Relaxed crystal structures

BiV2O6 (P-1), relaxed in r2SCAN+U:
{"group": "P-1", "cell": {"a": 5.067, "b": 6.946, "c": 7.284, "alpha": 67.88, "beta": 70.97, "gamma": 81.3}, "sites": [["Bi", "1a", 0, 0, 0], ["Bi", "1f", 0.5, 0, 0.5], ["V", "2i", 0.0357, 0.3795, 0.2185], ["V", "2i", 0.4567, 0.615, 0.2815], ["O", "2i", 0.062, 0.8703, 0.7305], ["O", "2i", 0.188, 0.6816, 0.1703], ["O", "2i", 0.2228, 0.4225, 0.943], ["O", "2i", 0.2703, 0.5777, 0.5744], ["O", "2i", 0.3027, 0.317, 0.3305], ["O", "2i", 0.4284, 0.1298, 0.7652]]}

VB2O4 (P21/c), relaxed in r2SCAN+U:
{"group": "P2_1/c", "cell": {"a": 4.909, "b": 5.883, "c": 4.482, "beta": 104.47}, "sites": [["V", "2b", 0.5, 0, 0], ["B", "4e", 0.1097, 0.8635, 0.4644], ["O", "4e", 0.1934, 0.0937, 0.5966], ["O", "4e", 0.2235, 0.81, 0.2016]]}

Mg3VO4 (I4132), relaxed in r2SCAN+U:
{"group": "I4_132", "cell": {"a": 8.468}, "sites": [["V", "8a", 0.125, 0.125, 0.125], ["Mg", "24h", 0.125, 0.376, 0.874], ["O", "24g", 0.125, 0.1296, 0.3796], ["O", "8b", 0.875, 0.875, 0.875]]}
